Relaxed surfaces of HfTm2N3 (Immm)

Miller indices refer to the conventional cell with roughly a = 3.3 Å, b = 10.0 Å, c = 4.7 Å. A slab's termination, or an adsorbate's site, needn't be the most stable one. Unless it was free, the lattice is the bulk crystal's, which may come from another functional.

A (001) slab (5 Hf, 15 N and 10 Tm atoms), relaxed in r2SCAN:
30
Lattice="3.2951 0 0 0 9.9515 0 0 0 24.6621" pbc="T T F"
N 1.648 1.533 7.682
Tm 0 3.305 7.69
N 1.648 4.976 7.747
Tm 0 6.646 7.69
N 1.648 8.418 7.682
Hf 0 0 7.862
N 0 3.404 9.938
N 0 6.548 9.938
N 0 0 9.963
Tm 1.648 1.695 10.04
Hf 1.648 4.976 10.008
Tm 1.648 8.257 10.04
Hf 0 0 12.331
N 1.648 1.566 12.331
Tm 0 3.321 12.331
N 1.648 4.976 12.331
Tm 0 6.63 12.331
N 1.648 8.385 12.331
Tm 1.648 1.695 14.622
Tm 1.648 8.257 14.622
N 0 0 14.699
N 0 3.404 14.725
Hf 1.648 4.976 14.654
N 0 6.548 14.725
Hf 0 0 16.8
N 1.648 4.976 16.915
N 1.648 1.533 16.98
Tm 0 3.305 16.972
Tm 0 6.646 16.972
N 1.648 8.418 16.98

A (130) slab (5 Hf, 15 N and 10 Tm atoms), relaxed in r2SCAN:
30
Lattice="4.6811 0 0 -2.3405 7.0134 0 0 0 24.7969" pbc="T T F"
N 0 4.544 7.715
Tm 2.341 0.021 7.752
N 0 0.09 7.822
N 2.341 2.327 7.764
Tm 2.341 4.644 7.767
Hf 0 2.335 7.904
N 2.341 0.001 10.01
N 0 2.282 9.969
Tm 2.341 2.354 10.124
Tm 0 4.697 10.091
N 2.341 4.75 10.064
Hf 2.341 6.985 10.092
N 2.341 6.964 12.32
Tm 2.341 0.025 12.392
Tm 0 2.344 12.405
N 0 4.691 12.398
Hf 2.341 4.691 12.398
N 2.341 2.418 12.477
Tm 0 0.015 14.673
Hf 2.341 2.398 14.705
N 2.341 4.632 14.733
Tm 0 4.685 14.706
N 2.341 0.087 14.828
N 0 2.368 14.787
Hf 2.341 0.034 16.893
N 0 0.042 17.033
Tm 0 2.348 17.045
N 2.341 2.279 16.975
Tm 2.341 4.739 17.03
N 0 4.838 17.082
